Relaxed structures from a DFT study of interstitial H in SiC (P63mc)

They can include metastable forms and reference structures, such as a clean host or a free molecule. Learned potentials proposed many of the starting structures, and made any amorphous part.

A periodic cell (C80HSi80, charge +1), relaxed in HSE06:
161
Lattice="-6.1457 10.6446 0 7.6821 -2.6612 -10.0564 -12.2914 -5.3223 0" pbc="T T T"
Si -6.148 -0.002 -10.055
Si -3.074 0 -10.052
Si 0.001 -0.001 -10.054
Si -4.61 2.661 -10.055
Si -1.536 2.661 -10.054
Si 1.538 2.661 -10.054
C -6.151 -5.327 -8.177
C -3.071 -5.328 -8.176
C -7.684 -2.662 -8.17
C -4.609 -2.666 -8.166
C -1.536 -2.662 -8.171
C 1.536 -2.66 -8.171
C 4.607 -2.662 -8.172
C -9.219 0.001 -8.17
C -6.146 -0.002 -8.17
C -3.075 -0.001 -8.169
C -0.002 0.001 -8.17
C 3.069 0.002 -8.172
C -10.756 2.646 -8.186
C -7.681 2.66 -8.171
C -4.609 2.661 -8.171
C -1.538 2.662 -8.17
C 1.535 2.663 -8.17
C -6.144 5.323 -8.172
C -3.073 5.322 -8.173
C -0.001 5.324 -8.17
Si -4.612 -6.233 -7.626
Si 4.598 -0.89 -7.553
Si -7.674 4.432 -7.553
Si -6.153 -3.549 -7.549
Si -3.068 -3.549 -7.55
Si 0.001 -3.548 -7.543
Si -7.683 -0.886 -7.543
Si -4.61 -0.888 -7.542
Si -1.538 -0.886 -7.542
Si 1.532 -0.887 -7.543
Si -9.216 1.773 -7.549
Si -6.143 1.771 -7.543
Si -3.073 1.774 -7.541
Si -0.002 1.775 -7.542
Si 3.068 1.775 -7.543
Si -4.607 4.434 -7.544
Si -1.538 4.436 -7.543
Si 1.535 4.437 -7.543
Si -3.077 7.095 -7.544
Si -0.006 7.096 -7.549
H -4.588 -5.056 -5.802
C -7.718 -6.219 -5.656
C -9.224 -3.544 -5.65
C -10.756 -0.878 -5.651
C -7.687 -0.878 -5.651
C -4.611 -0.893 -5.65
C -1.541 -0.887 -5.651
C 1.525 -0.887 -5.652
C -12.286 1.803 -5.652
C -9.225 1.801 -5.653
C -6.142 1.769 -5.651
C -3.072 1.775 -5.651
C -0.003 1.778 -5.651
C -7.65 4.422 -5.656
C -4.601 4.433 -5.652
C -1.532 4.444 -5.651
C -10.761 4.484 -5.695
C -6.145 7.096 -5.651
C -3.077 7.094 -5.652
C -6.155 -3.558 -5.644
C -3.069 -3.563 -5.644
Si -6.27 -5.313 -4.982
Si -4.61 -2.656 -5.016
Si -1.527 -2.653 -5.026
Si -7.696 -2.65 -5.026
Si -12.288 0.008 -5.028
Si -9.224 0.007 -5.027
Si -6.145 -0.002 -5.026
Si -3.074 0.001 -5.028
Si -0.006 0.004 -5.029
Si 3.044 0.006 -5.026
Si -10.754 2.65 -5.005
Si -7.668 2.652 -5.023
Si -4.606 2.66 -5.027
Si -1.536 2.666 -5.029
Si 1.531 2.667 -5.029
Si -9.091 5.331 -4.977
Si -6.119 5.326 -5.025
Si -3.069 5.322 -5.027
Si -4.61 7.985 -5.028
Si -1.551 7.978 -5.023
C -9.223 -5.321 -3.143
C -10.757 -2.657 -3.144
C -7.684 -2.659 -3.142
C -4.61 -2.663 -3.139
C -12.291 0.007 -3.144
C -9.22 0.007 -3.144
C -6.146 -0.001 -3.142
C -3.075 -0.001 -3.144
C -0.003 0.001 -3.144
C -13.831 2.661 -3.141
C -10.755 2.678 -3.143
C -7.679 2.66 -3.141
C -4.609 2.661 -3.143
C -1.537 2.664 -3.144
C -12.3 5.319 -3.132
C -9.212 5.318 -3.13
C -6.142 5.323 -3.141
C -3.072 5.323 -3.143
C -7.682 7.983 -3.143
C -4.61 7.984 -3.143
Si -10.759 -4.432 -2.516
Si -7.697 -4.428 -2.503
Si -12.293 -1.772 -2.516
Si -9.221 -1.77 -2.515
Si -6.147 -1.772 -2.51
Si -3.071 -1.772 -2.511
Si -13.83 0.886 -2.51
Si -10.756 0.887 -2.512
Si -7.679 0.886 -2.51
Si -4.609 0.887 -2.513
Si -1.538 0.888 -2.517
Si -15.369 3.549 -2.511
Si -12.301 3.544 -2.501
Si -9.209 3.542 -2.5
Si -6.141 3.548 -2.51
Si -3.073 3.549 -2.515
Si -10.756 6.214 -2.51
Si -7.667 6.216 -2.5
Si -4.605 6.21 -2.511
Si -6.144 8.871 -2.516
C -10.755 -4.436 -0.625
C -12.291 -1.773 -0.623
C -9.217 -1.772 -0.624
C -6.145 -1.774 -0.622
C -13.828 0.886 -0.62
C -10.755 0.89 -0.623
C -7.681 0.887 -0.621
C -4.61 0.887 -0.622
C -1.538 0.886 -0.626
C -15.364 3.548 -0.621
C -12.292 3.547 -0.619
C -9.218 3.547 -0.618
C -6.146 3.549 -0.621
C -3.075 3.549 -0.624
C -13.829 6.21 -0.619
C -10.755 6.207 -0.625
C -7.681 6.21 -0.617
C -4.608 6.21 -0.62
C -9.218 8.87 -0.622
C -6.145 8.867 -0.626
Si -10.752 -2.66 -0.013
Si -7.681 -2.659 -0.001
Si -12.292 0 -0.001
Si -9.217 0.002 -0.002
Si -6.145 0 0
Si -3.075 0 -0.004
Si -0.001 -0.006 -0.019
Si -4.611 2.661 -0.002
Si -1.542 2.662 -0.014
Si -15.365 5.321 -0.002
Si -3.074 5.322 -0.001
Si -10.755 7.984 -0.001
Si -7.683 7.985 0.001
Si -4.609 7.983 -0.001

A periodic cell (C80HSi80, charge -1), relaxed in HSE06:
161
Lattice="-6.1457 10.6446 0 7.6821 -2.6612 -10.0564 -12.2914 -5.3223 0" pbc="T T T"
Si 1.598 -2.697 -10.029
Si 4.546 -2.697 -10.027
Si -3.072 5.393 -10.028
H 3.072 -3.548 -9.411
C -6.143 -5.314 -8.17
C -3.075 -5.322 -8.17
C -7.684 -2.66 -8.172
C -4.612 -2.658 -8.173
C -1.545 -2.662 -8.171
C -9.218 0.001 -8.171
C -6.147 -0.001 -8.173
C -3.073 0.001 -8.172
C -0.002 0.006 -8.17
C 3.072 -0.001 -8.171
C -10.748 2.661 -8.169
C -7.681 2.661 -8.171
C -4.614 2.655 -8.171
C -1.533 2.657 -8.17
C 1.536 2.663 -8.171
C -6.147 5.323 -8.172
C 0 5.323 -8.17
C 1.496 -2.638 -8.138
C 4.65 -2.636 -8.136
C -3.072 5.275 -8.139
Si -3.073 7.097 -7.625
Si -4.612 -6.21 -7.542
Si -6.146 -3.546 -7.544
Si -3.077 -3.547 -7.544
Si -0.008 -3.544 -7.537
Si -7.684 -0.887 -7.544
Si -4.609 -0.885 -7.544
Si -1.536 -0.887 -7.544
Si 1.528 -0.883 -7.535
Si 4.616 -0.882 -7.534
Si -9.217 1.775 -7.542
Si -6.146 1.773 -7.544
Si -3.073 1.777 -7.545
Si -0.002 1.774 -7.544
Si 3.07 1.772 -7.545
Si -7.682 4.437 -7.543
Si -4.61 4.428 -7.537
Si -1.538 4.427 -7.534
Si 1.534 4.437 -7.542
Si 0.007 7.101 -7.533
C -9.223 -3.548 -5.654
C -6.148 -3.546 -5.653
C -3.076 -3.548 -5.653
C -7.683 -0.886 -5.653
C -4.61 -0.886 -5.654
C -1.537 -0.887 -5.653
C -6.147 1.775 -5.653
C -3.074 1.776 -5.653
C -0.002 1.775 -5.65
C -3.073 7.098 -5.673
C -7.684 -6.202 -5.642
C -10.754 -0.887 -5.649
C 1.535 -0.881 -5.643
C -12.288 1.771 -5.642
C -9.219 1.774 -5.649
C -10.758 4.436 -5.649
C -7.686 4.435 -5.65
C -4.616 4.437 -5.649
C -1.533 4.434 -5.642
C -6.15 7.094 -5.648
Si -6.147 -5.32 -5.025
Si -7.686 -2.662 -5.034
Si -4.61 -2.66 -5.028
Si -1.534 -2.663 -5.032
Si -12.291 0 -5.024
Si -9.218 0.001 -5.026
Si -6.146 0.001 -5.029
Si -3.073 0.002 -5.029
Si -0.001 0.001 -5.025
Si 3.071 0.002 -5.025
Si -10.756 2.661 -5.025
Si -7.682 2.661 -5.026
Si -4.61 2.667 -5.033
Si -1.537 2.662 -5.025
Si 1.534 2.661 -5.029
Si -9.221 5.323 -5.027
Si -6.148 5.323 -5.027
Si -3.074 5.334 -5.041
Si -4.601 7.979 -5.041
Si -1.546 7.98 -5.04
C -7.69 -2.665 -3.155
C -4.61 2.667 -3.155
C -7.678 7.98 -3.154
C -9.221 -5.322 -3.139
C -10.758 -2.663 -3.143
C -4.61 -2.661 -3.148
C -12.29 -0.001 -3.138
C -9.217 0 -3.141
C -6.146 -0.001 -3.148
C -3.074 -0.001 -3.148
C -0.005 0 -3.14
C -13.827 2.662 -3.146
C -10.753 2.662 -3.14
C -7.682 2.659 -3.141
C -1.538 2.658 -3.14
C -12.29 5.325 -3.14
C -9.22 5.323 -3.141
C -6.146 5.322 -3.141
C -3.072 5.324 -3.147
C -4.609 7.983 -3.147
Si -10.759 -4.437 -2.51
Si -7.683 -4.435 -2.513
Si -12.294 -1.777 -2.51
Si -9.22 -1.776 -2.514
Si -6.153 -1.779 -2.52
Si -3.066 -1.778 -2.519
Si -13.828 0.888 -2.516
Si -10.752 0.886 -2.51
Si -7.676 0.884 -2.499
Si -4.609 0.895 -2.52
Si -1.543 0.883 -2.498
Si -15.364 3.546 -2.516
Si -12.291 3.55 -2.513
Si -9.216 3.549 -2.509
Si -6.144 3.548 -2.513
Si -3.074 3.55 -2.516
Si -10.754 6.216 -2.499
Si -7.681 6.21 -2.513
Si -4.608 6.21 -2.516
Si -6.145 8.868 -2.516
C -6.182 -1.796 -0.654
C -4.609 0.929 -0.655
C -9.183 8.85 -0.653
C -10.759 -4.437 -0.62
C -12.296 -1.777 -0.62
C -9.226 -1.776 -0.623
C -13.826 0.889 -0.623
C -10.752 0.886 -0.621
C -7.665 0.878 -0.614
C -1.554 0.877 -0.613
C -15.362 3.546 -0.623
C -9.215 3.549 -0.62
C -12.289 3.551 -0.622
C -6.146 3.553 -0.622
C -3.071 3.555 -0.624
C -13.832 6.204 -0.622
C -10.753 6.228 -0.615
C -7.678 6.206 -0.623
C -4.608 6.21 -0.623
C -6.139 8.869 -0.623
Si -10.76 -2.662 -0.001
Si -7.688 -2.665 -0.007
Si -12.29 -0.001 -0.002
Si -9.206 0.001 -0.002
Si -0.014 0.001 -0.001
Si -1.544 2.648 -0.002
Si -13.825 2.663 -0.002
Si -10.752 2.663 -0.002
Si -7.678 2.65 -0.002
Si -4.61 2.666 -0.007
Si -15.367 5.32 -0.001
Si -12.283 5.333 -0.002
Si -9.225 5.331 -0.002
Si -6.148 5.322 -0.002
Si -3.071 5.323 -0.002
Si -7.677 7.981 -0.006
Si -4.608 7.984 -0.002

A periodic cell (C80HSi80, charge +1), relaxed in DD-r2SCAN (15.1% exact exchange):
161
Lattice="-6.1389 10.6329 0 7.6736 -2.6582 -10.0476 -12.2778 -5.3164 0" pbc="T T T"
Si -6.141 -0.003 -10.046
Si -3.07 -0.001 -10.044
Si 0.001 -0.001 -10.045
Si -4.605 2.657 -10.046
Si -1.535 2.657 -10.045
Si 1.536 2.657 -10.045
C -6.145 -5.321 -8.171
C -3.068 -5.322 -8.169
C -7.676 -2.66 -8.163
C -4.604 -2.663 -8.159
C -1.535 -2.66 -8.164
C 1.534 -2.659 -8.164
C 4.602 -2.659 -8.165
C -9.209 0 -8.163
C -6.139 -0.003 -8.163
C -3.071 -0.002 -8.162
C -0.002 0 -8.163
C 3.065 0.001 -8.165
C -10.744 2.643 -8.178
C -7.673 2.656 -8.164
C -4.604 2.657 -8.164
C -1.536 2.659 -8.164
C 1.533 2.66 -8.163
C -6.138 5.316 -8.165
C -3.07 5.315 -8.166
C -0.001 5.318 -8.163
Si -4.608 -6.226 -7.619
Si -6.146 -3.545 -7.543
Si -3.065 -3.546 -7.543
Si 0.001 -3.545 -7.537
Si -7.675 -0.886 -7.536
Si -4.605 -0.888 -7.535
Si -1.537 -0.886 -7.536
Si 1.53 -0.887 -7.537
Si 4.593 -0.889 -7.546
Si -9.206 1.77 -7.542
Si -6.137 1.769 -7.536
Si -3.07 1.772 -7.535
Si -0.002 1.773 -7.535
Si 3.064 1.773 -7.536
Si -7.666 4.426 -7.546
Si -4.602 4.429 -7.537
Si -1.536 4.431 -7.536
Si 1.533 4.431 -7.536
Si -3.073 7.086 -7.538
Si -0.005 7.088 -7.542
H -4.572 -5.061 -5.775
C -7.71 -6.213 -5.651
C -7.641 4.416 -5.651
C -10.752 4.471 -5.692
C -6.149 -3.555 -5.64
C -3.065 -3.56 -5.639
C -9.214 -3.541 -5.645
C -10.744 -0.878 -5.646
C -7.678 -0.879 -5.646
C -4.606 -0.893 -5.646
C -1.539 -0.887 -5.647
C 1.523 -0.887 -5.647
C -12.272 1.799 -5.647
C -9.215 1.796 -5.647
C -6.136 1.766 -5.646
C -3.069 1.772 -5.646
C -0.003 1.775 -5.646
C -4.596 4.427 -5.647
C -1.531 4.438 -5.647
C -6.138 7.087 -5.646
C -3.073 7.086 -5.647
Si -6.264 -5.308 -4.98
Si -4.606 -2.653 -5.011
Si -1.525 -2.651 -5.021
Si -7.687 -2.648 -5.021
Si -12.275 0.006 -5.023
Si -9.213 0.005 -5.022
Si -6.138 -0.003 -5.022
Si -3.071 0 -5.023
Si -0.007 0.003 -5.024
Si 3.041 0.005 -5.022
Si -10.742 2.644 -4.999
Si -7.659 2.648 -5.018
Si -4.601 2.656 -5.023
Si -1.534 2.662 -5.024
Si 1.529 2.663 -5.024
Si -9.077 5.325 -4.972
Si -6.111 5.319 -5.02
Si -3.066 5.315 -5.023
Si -4.605 7.976 -5.023
Si -1.549 7.968 -5.019
C -9.213 -5.316 -3.14
C -10.745 -2.656 -3.141
C -7.676 -2.657 -3.14
C -4.605 -2.661 -3.137
C -12.278 0.005 -3.141
C -9.21 0.005 -3.141
C -6.139 -0.002 -3.14
C -3.071 -0.002 -3.141
C -0.003 0 -3.141
C -13.816 2.658 -3.139
C -10.743 2.673 -3.139
C -7.671 2.657 -3.139
C -4.604 2.657 -3.141
C -1.536 2.66 -3.141
C -12.286 5.312 -3.132
C -9.201 5.311 -3.129
C -6.135 5.316 -3.139
C -3.069 5.316 -3.14
C -7.674 7.973 -3.14
C -4.605 7.974 -3.141
Si -10.748 -4.428 -2.513
Si -7.688 -4.424 -2.501
Si -12.279 -1.771 -2.514
Si -9.211 -1.769 -2.512
Si -6.141 -1.771 -2.508
Si -3.067 -1.771 -2.509
Si -13.815 0.884 -2.508
Si -10.744 0.884 -2.509
Si -7.671 0.883 -2.508
Si -4.604 0.885 -2.511
Si -1.537 0.886 -2.515
Si -15.352 3.544 -2.509
Si -12.288 3.539 -2.5
Si -9.199 3.537 -2.498
Si -6.134 3.543 -2.508
Si -3.07 3.544 -2.513
Si -10.744 6.206 -2.509
Si -7.658 6.208 -2.498
Si -4.6 6.203 -2.508
Si -6.137 8.861 -2.513
C -10.743 -4.432 -0.624
C -12.278 -1.772 -0.623
C -9.207 -1.771 -0.624
C -6.138 -1.773 -0.621
C -13.812 0.885 -0.62
C -10.743 0.888 -0.622
C -7.673 0.886 -0.621
C -4.605 0.885 -0.622
C -1.536 0.884 -0.625
C -15.347 3.543 -0.621
C -12.279 3.543 -0.619
C -9.208 3.543 -0.618
C -6.139 3.544 -0.621
C -3.072 3.545 -0.624
C -13.813 6.203 -0.619
C -10.743 6.199 -0.625
C -7.673 6.202 -0.617
C -4.604 6.202 -0.62
C -9.208 8.859 -0.622
C -6.139 8.856 -0.625
Si -10.74 -2.658 -0.012
Si -7.673 -2.657 -0.001
Si -12.279 -0.001 -0.001
Si -9.207 0.001 -0.002
Si -6.139 -0.001 0
Si -3.072 -0.001 -0.004
Si -0.002 -0.007 -0.018
Si -4.606 2.657 -0.002
Si -1.54 2.658 -0.014
Si -15.348 5.314 -0.002
Si -3.071 5.315 -0.001
Si -10.743 7.974 -0.001
Si -7.674 7.975 0.001
Si -4.604 7.973 -0.001

A periodic cell (C80HSi80, charge -1), relaxed in DD-r2SCAN (15.1% exact exchange):
161
Lattice="-6.1389 10.6329 0 7.6736 -2.6582 -10.0476 -12.2778 -5.3164 0" pbc="T T T"
Si 1.599 -2.695 -10.018
Si 4.538 -2.696 -10.016
Si -3.069 5.389 -10.018
H 3.069 -3.544 -9.402
C -6.137 -5.309 -8.163
C -3.071 -5.317 -8.163
C -7.675 -2.657 -8.165
C -4.606 -2.656 -8.165
C -1.544 -2.659 -8.164
C -9.208 0 -8.164
C -6.141 -0.001 -8.165
C -3.07 0.001 -8.165
C -0.002 0.006 -8.163
C 3.069 -0.001 -8.164
C -10.736 2.658 -8.161
C -7.673 2.658 -8.164
C -4.609 2.652 -8.164
C -1.531 2.654 -8.163
C 1.534 2.66 -8.164
C -6.14 5.317 -8.165
C -0.001 5.317 -8.163
C 1.494 -2.635 -8.13
C 4.646 -2.633 -8.128
C -3.069 5.268 -8.131
Si -3.07 7.089 -7.62
Si -4.607 -6.203 -7.535
Si -6.139 -3.542 -7.537
Si -3.073 -3.544 -7.537
Si -0.008 -3.54 -7.53
Si -7.675 -0.886 -7.536
Si -4.604 -0.885 -7.537
Si -1.534 -0.886 -7.537
Si 1.526 -0.882 -7.528
Si 4.611 -0.881 -7.527
Si -9.207 1.773 -7.535
Si -6.14 1.771 -7.537
Si -3.069 1.774 -7.537
Si -0.003 1.772 -7.537
Si 3.066 1.769 -7.538
Si -7.673 4.432 -7.536
Si -4.605 4.423 -7.53
Si -1.536 4.422 -7.527
Si 1.532 4.432 -7.535
Si 0.006 7.093 -7.526
C -3.07 7.09 -5.668
C -7.675 -6.196 -5.637
C -9.213 -3.544 -5.649
C -6.141 -3.543 -5.648
C -3.072 -3.544 -5.648
C -10.743 -0.886 -5.644
C -7.675 -0.886 -5.648
C -4.605 -0.885 -5.648
C -1.536 -0.886 -5.647
C 1.533 -0.88 -5.638
C -12.274 1.769 -5.637
C -9.209 1.772 -5.644
C -6.141 1.772 -5.648
C -3.071 1.774 -5.647
C -0.003 1.772 -5.645
C -10.746 4.431 -5.644
C -7.677 4.43 -5.644
C -4.611 4.432 -5.643
C -1.531 4.429 -5.637
C -6.143 7.085 -5.643
Si -6.141 -5.314 -5.02
Si -7.678 -2.659 -5.029
Si -4.605 -2.657 -5.023
Si -1.533 -2.66 -5.027
Si -12.277 -0.001 -5.019
Si -9.208 0 -5.021
Si -6.139 0.001 -5.024
Si -3.069 0.001 -5.024
Si -0.001 0 -5.02
Si 3.067 0.002 -5.02
Si -10.744 2.658 -5.02
Si -7.674 2.658 -5.021
Si -4.605 2.663 -5.027
Si -1.536 2.659 -5.02
Si 1.532 2.658 -5.024
Si -9.211 5.317 -5.022
Si -6.141 5.317 -5.022
Si -3.07 5.328 -5.036
Si -4.596 7.97 -5.036
Si -1.544 7.971 -5.035
C -7.681 -2.662 -3.152
C -4.605 2.664 -3.151
C -7.67 7.971 -3.151
C -9.211 -5.316 -3.137
C -10.746 -2.66 -3.14
C -4.605 -2.658 -3.145
C -12.276 -0.002 -3.135
C -9.207 -0.001 -3.138
C -6.139 -0.001 -3.145
C -3.071 -0.001 -3.145
C -0.005 -0.001 -3.137
C -13.812 2.659 -3.143
C -10.741 2.659 -3.137
C -7.673 2.656 -3.138
C -1.537 2.655 -3.137
C -12.277 5.319 -3.137
C -9.209 5.317 -3.138
C -6.139 5.316 -3.139
C -3.069 5.318 -3.144
C -4.604 7.974 -3.144
Si -10.747 -4.433 -2.508
Si -7.675 -4.431 -2.51
Si -12.281 -1.775 -2.508
Si -9.21 -1.774 -2.511
Si -6.147 -1.777 -2.517
Si -3.063 -1.777 -2.516
Si -13.813 0.887 -2.513
Si -10.741 0.885 -2.508
Si -7.668 0.882 -2.496
Si -4.604 0.894 -2.517
Si -1.542 0.881 -2.495
Si -15.347 3.542 -2.513
Si -12.278 3.546 -2.511
Si -9.206 3.545 -2.507
Si -6.137 3.544 -2.51
Si -3.07 3.546 -2.513
Si -10.742 6.209 -2.496
Si -7.673 6.203 -2.511
Si -4.603 6.203 -2.513
Si -6.138 8.858 -2.513
C -6.176 -1.794 -0.654
C -4.604 0.929 -0.654
C -9.172 8.84 -0.653
C -10.747 -4.433 -0.619
C -12.282 -1.775 -0.62
C -9.216 -1.774 -0.622
C -13.81 0.888 -0.622
C -10.74 0.885 -0.62
C -7.657 0.877 -0.613
C -1.553 0.876 -0.612
C -15.346 3.542 -0.622
C -12.276 3.547 -0.621
C -9.205 3.545 -0.619
C -6.14 3.549 -0.621
C -3.068 3.551 -0.623
C -13.817 6.197 -0.621
C -10.741 6.221 -0.614
C -7.67 6.199 -0.622
C -4.603 6.202 -0.622
C -6.132 8.859 -0.622
Si -10.748 -2.659 0
Si -7.68 -2.662 -0.007
Si -12.277 -0.001 -0.002
Si -9.195 0.001 -0.001
Si -0.015 0.001 0
Si -7.669 2.647 -0.001
Si -1.542 2.645 -0.001
Si -13.809 2.66 -0.002
Si -10.74 2.659 -0.002
Si -4.605 2.663 -0.006
Si -15.35 5.314 -0.001
Si -12.269 5.327 -0.002
Si -9.215 5.325 -0.001
Si -6.141 5.315 -0.001
Si -3.068 5.317 -0.002
Si -7.669 7.972 -0.005
Si -4.603 7.975 -0.001

A periodic cell (C80HSi80, charge +1), relaxed in r2SCAN:
161
Lattice="-6.1558 10.6621 0 7.6947 -2.6655 -10.0771 -12.3115 -5.3311 0" pbc="T T T"
Si -6.158 -0.002 -10.075
Si -3.079 -0.001 -10.073
Si 0.001 -0.001 -10.074
Si -4.618 2.664 -10.075
Si -1.539 2.665 -10.074
Si 1.54 2.664 -10.074
Si -0.001 5.332 -10.076
C -6.162 -5.336 -8.196
C -3.077 -5.337 -8.193
C -7.697 -2.667 -8.187
C -4.617 -2.671 -8.183
C -1.539 -2.667 -8.188
C 1.538 -2.666 -8.188
C 4.614 -2.667 -8.189
C -9.234 0 -8.187
C -6.156 -0.003 -8.187
C -3.08 -0.002 -8.186
C -0.003 0 -8.187
C 3.073 0.001 -8.189
C -10.774 2.65 -8.203
C -7.694 2.663 -8.188
C -4.617 2.665 -8.188
C -1.541 2.666 -8.188
C 1.537 2.667 -8.187
C -6.155 5.331 -8.189
C -3.078 5.33 -8.19
C -0.001 5.332 -8.187
Si -4.623 -6.244 -7.642
Si -6.163 -3.555 -7.565
Si -3.073 -3.556 -7.566
Si 0.001 -3.555 -7.559
Si -7.696 -0.888 -7.559
Si -4.618 -0.891 -7.557
Si -1.541 -0.888 -7.558
Si 1.534 -0.889 -7.559
Si 4.605 -0.892 -7.568
Si -9.232 1.775 -7.565
Si -6.154 1.773 -7.559
Si -3.079 1.776 -7.557
Si -0.002 1.778 -7.557
Si 3.073 1.777 -7.558
Si -7.688 4.438 -7.568
Si -4.615 4.441 -7.559
Si -1.54 4.443 -7.558
Si 1.537 4.443 -7.558
Si -3.082 7.105 -7.56
Si -0.006 7.107 -7.565
H -4.569 -5.076 -5.795
C -7.732 -6.23 -5.668
C -9.24 -3.551 -5.662
C -6.166 -3.565 -5.657
C -3.073 -3.569 -5.656
C -10.774 -0.881 -5.663
C -7.699 -0.881 -5.663
C -4.618 -0.896 -5.662
C -1.544 -0.889 -5.663
C 1.527 -0.889 -5.664
C -12.305 1.804 -5.664
C -9.24 1.801 -5.664
C -6.152 1.771 -5.663
C -3.078 1.777 -5.663
C -0.003 1.779 -5.663
C -7.662 4.428 -5.667
C -4.608 4.439 -5.664
C -10.785 4.483 -5.709
C -1.535 4.451 -5.663
C -6.155 7.107 -5.663
C -3.081 7.105 -5.664
Si -6.28 -5.322 -4.996
Si -7.709 -2.656 -5.036
Si -4.619 -2.661 -5.026
Si -1.529 -2.658 -5.035
Si -12.309 0.006 -5.037
Si -9.239 0.005 -5.037
Si -6.155 -0.003 -5.036
Si -3.079 0 -5.038
Si -0.007 0.003 -5.039
Si 3.049 0.006 -5.036
Si -10.77 2.65 -5.013
Si -7.68 2.655 -5.033
Si -4.613 2.663 -5.037
Si -1.539 2.669 -5.039
Si 1.533 2.671 -5.039
Si -9.1 5.341 -4.984
Si -6.128 5.334 -5.035
Si -3.074 5.33 -5.037
Si -4.617 7.998 -5.038
Si -1.553 7.99 -5.033
C -10.775 -2.663 -3.15
C -12.312 0.005 -3.15
C -9.235 0.005 -3.15
C -3.08 -0.002 -3.15
C -0.003 0 -3.151
C -1.54 2.667 -3.151
C -4.617 7.996 -3.15
C -9.239 -5.33 -3.149
C -7.697 -2.664 -3.149
C -4.618 -2.668 -3.146
C -6.156 -0.002 -3.149
C -13.854 2.665 -3.148
C -10.773 2.68 -3.149
C -7.692 2.664 -3.148
C -4.617 2.664 -3.15
C -12.321 5.327 -3.141
C -9.226 5.326 -3.137
C -6.152 5.33 -3.148
C -3.077 5.331 -3.149
C -7.695 7.995 -3.149
Si -10.777 -4.441 -2.521
Si -7.709 -4.436 -2.508
Si -12.313 -1.776 -2.521
Si -9.237 -1.774 -2.519
Si -6.158 -1.776 -2.515
Si -3.076 -1.776 -2.516
Si -13.852 0.886 -2.516
Si -10.773 0.887 -2.516
Si -7.692 0.886 -2.515
Si -4.617 0.887 -2.518
Si -1.541 0.889 -2.522
Si -12.321 3.549 -2.507
Si -9.224 3.547 -2.505
Si -15.394 3.554 -2.516
Si -6.151 3.552 -2.515
Si -3.079 3.554 -2.52
Si -10.774 6.223 -2.516
Si -7.679 6.225 -2.505
Si -4.612 6.22 -2.516
Si -6.154 8.885 -2.52
C -10.773 -4.444 -0.626
C -12.312 -1.777 -0.625
C -9.232 -1.776 -0.625
C -6.155 -1.778 -0.623
C -13.851 0.887 -0.622
C -10.773 0.89 -0.624
C -7.694 0.888 -0.623
C -4.617 0.888 -0.624
C -1.54 0.887 -0.628
C -15.389 3.553 -0.623
C -12.312 3.552 -0.621
C -9.233 3.552 -0.62
C -6.156 3.554 -0.623
C -3.081 3.554 -0.626
C -13.852 6.22 -0.621
C -10.773 6.216 -0.627
C -7.694 6.219 -0.619
C -4.616 6.219 -0.622
C -9.233 8.884 -0.624
C -6.156 8.881 -0.627
Si -10.77 -2.665 -0.012
Si -7.694 -2.664 -0.001
Si -12.313 -0.001 -0.001
Si -9.233 0.001 -0.002
Si -6.156 -0.001 0
Si -3.08 -0.001 -0.004
Si -0.002 -0.007 -0.018
Si -4.619 2.665 -0.002
Si -1.545 2.666 -0.014
Si -15.391 5.329 -0.002
Si -3.079 5.33 -0.001
Si -10.773 7.996 -0.001
Si -4.617 7.995 0
